Relaxed surfaces of Cd4SeS3 (P-43m)

Miller indices refer to the conventional cell with roughly a = 5.9 Å. A slab's termination, or an adsorbate's site, needn't be the most stable one. Unless it was free, the lattice is the bulk crystal's, which may come from another functional.

A (210) slab (32 Cd, 24 S and 8 Se atoms), relaxed in r2SCAN:
64
Lattice="11.8816 0 0 0 13.284 0 0 0 25.0072" pbc="T T F"
S 2.786 5.188 6.963
S 11.475 11.655 7.076
Cd 2.12 7.177 8.044
Cd 10.947 0.398 8.188
Se 6.097 2.735 8.202
Se 0.196 2.694 8.301
S 8.951 9.3 8.336
S 3.126 9.368 8.481
Cd 1.31 11.051 8.641
Cd 4.254 4.626 8.781
Cd 4.283 1.239 8.879
Cd 7.154 7.947 9.009
Cd 8.051 11.248 9.549
Cd 10.833 4.497 9.575
S 0.086 6.715 9.783
S 8.987 0.182 9.927
S 2.686 13.155 9.956
S 5.588 6.543 10.066
Cd 7.377 2.109 10.425
Cd 10.429 8.635 10.384
Cd 1.321 2.027 10.589
Cd 4.145 8.695 10.638
S 2.965 3.954 11.065
S 8.887 4.075 11.125
Se 5.979 10.631 11.124
Se 11.856 10.736 11.058
Cd 1.537 5.969 11.755
Cd 4.317 12.599 11.849
Cd 7.312 5.96 11.907
Cd 10.335 12.697 11.986
S 8.819 7.984 12.313
S 5.884 1.281 12.358
S 11.825 1.375 12.649
S 2.878 7.957 12.694
Cd 4.394 3.244 13.022
Cd 1.371 9.981 13.1
Cd 10.258 3.342 13.158
Cd 7.477 9.972 13.252
Se 5.915 5.205 13.949
Se 0.039 5.31 13.883
S 2.947 11.866 13.883
S 8.906 11.987 13.942
Cd 7.262 0.63 14.418
Cd 10.085 7.245 14.369
Cd 1.436 0.548 14.582
Cd 4.489 7.305 14.623
S 11.528 9.398 14.942
S 3.047 2.474 15.08
S 8.627 2.786 15.051
S 6.027 9.226 15.224
Cd 4.892 11.443 15.432
Cd 2.11 4.693 15.458
Cd 1.213 7.993 15.998
Cd 10.224 1.417 16.128
Cd 10.195 11.315 16.226
Cd 7.251 4.89 16.366
S 9.066 6.573 16.526
S 3.01 6.641 16.671
Se 6.137 13.247 16.706
Cd 5.006 2.259 16.819
Se 0.156 13.206 16.805
Cd 8.06 8.764 16.963
S 5.534 4.285 17.931
S 8.726 10.753 18.045

A (331) slab (32 Cd, 24 S and 8 Se atoms), relaxed in r2SCAN with the first 27 atoms held:
64
Lattice="8.4015 0 0 4.2008 18.3107 0 0 0 24.3015" pbc="T T F"
Cd 2.15 2.375 9.948
Cd 6.251 2.375 9.948
Cd 4.201 11.588 10.013
S 4.201 3.855 10.297
Se 8.402 3.855 10.297
S 6.301 13.01 10.297
S 10.502 13.01 10.297
Cd 2.15 8.157 11.311
Cd 6.251 8.157 11.311
Cd 8.402 17.393 11.279
Cd 4.201 17.37 11.376
S 2.1 0.482 11.66
S 6.301 0.482 11.66
S 4.201 9.637 11.66
Se 8.402 9.637 11.66
Cd 4.201 4.864 12.642
Cd 8.402 4.841 12.739
Cd 6.251 13.94 12.674
Cd 10.552 13.94 12.674
S 2.1 6.264 13.023
S 6.301 6.264 13.023
S 4.201 15.42 13.023
Se 8.402 15.42 13.023
Cd 2.051 1.411 14.037
Cd 6.351 1.411 14.037
Cd 4.201 10.647 14.005
Cd 8.402 10.624 14.101
Se 4.201 10.981 7.379
S 2.149 1.745 7.452
S 6.252 1.745 7.452
S 8.402 10.843 7.451
Cd 4.201 0.44 7.72
Cd 8.402 0.624 7.702
Cd 6.312 9.616 7.773
Cd 10.491 9.616 7.773
Se 4.201 16.504 8.701
S 8.402 16.465 8.749
S 2.134 7.301 8.756
S 6.268 7.301 8.756
Cd 4.201 5.955 9.094
Cd 8.402 6.086 9.115
Cd 6.339 15.152 9.178
Cd 10.464 15.152 9.178
Cd 8.402 11.589 9.904
Se 4.201 2.896 14.313
S 8.402 2.888 14.279
S 6.301 12.045 14.268
S 10.502 12.045 14.268
Cd 2.079 7.429 15.567
Cd 6.323 7.429 15.567
Cd 4.201 16.559 15.597
S 8.402 8.782 15.72
Cd 8.402 16.638 15.653
S 6.277 17.927 15.719
S 10.527 17.927 15.719
Se 4.201 8.884 15.884
Cd 8.402 4.401 16.312
Cd 6.318 13.561 16.299
Cd 10.485 13.561 16.299
Cd 4.201 4.526 16.396
S 2.062 5.419 17.128
S 6.34 5.419 17.128
S 8.402 14.548 17.093
Se 4.201 14.536 17.314

A (110) slab (24 Cd, 18 S and 6 Se atoms), relaxed in r2SCAN:
48
Lattice="8.4015 0 0 0 11.8816 0 0 0 27.0819" pbc="T T F"
S 2.151 8.897 7.137
S 6.251 8.897 7.137
Cd 0 9.851 7.692
Cd 4.201 10.036 7.782
Se 0 5.762 9.035
Cd 2.133 7.266 9.131
Cd 6.269 7.266 9.131
S 4.201 5.867 9.181
Se 0 0.146 9.252
S 4.201 0.123 9.385
Cd 2.143 1.373 10.016
Cd 6.258 1.373 10.016
Cd 4.201 4.673 11.315
S 2.071 8.954 11.258
S 6.331 8.954 11.258
Cd 0 4.708 11.363
Cd 4.201 10.309 11.461
Cd 0 10.42 11.491
S 2.095 3.182 11.642
S 6.306 3.182 11.642
Cd 2.041 7.586 13.377
Cd 6.361 7.586 13.377
S 0 0.107 13.515
Se 4.201 0.116 13.492
S 0 6.047 13.567
Se 4.201 6.056 13.59
Cd 2.041 1.645 13.705
Cd 6.361 1.645 13.705
S 2.095 9.123 15.44
S 6.306 9.123 15.44
Cd 4.201 4.369 15.621
Cd 0 4.479 15.591
Cd 0 10.649 15.719
S 2.071 3.013 15.824
S 6.331 3.013 15.824
Cd 4.201 10.614 15.767
Cd 2.143 7.314 17.066
Cd 6.258 7.314 17.066
S 4.201 6.064 17.697
Se 0 6.087 17.83
S 4.201 11.808 17.901
Cd 2.133 1.325 17.951
Cd 6.269 1.325 17.951
Se 0 11.703 18.047
Cd 4.201 4.095 19.3
Cd 0 3.91 19.39
S 2.151 2.957 19.945
S 6.251 2.957 19.945
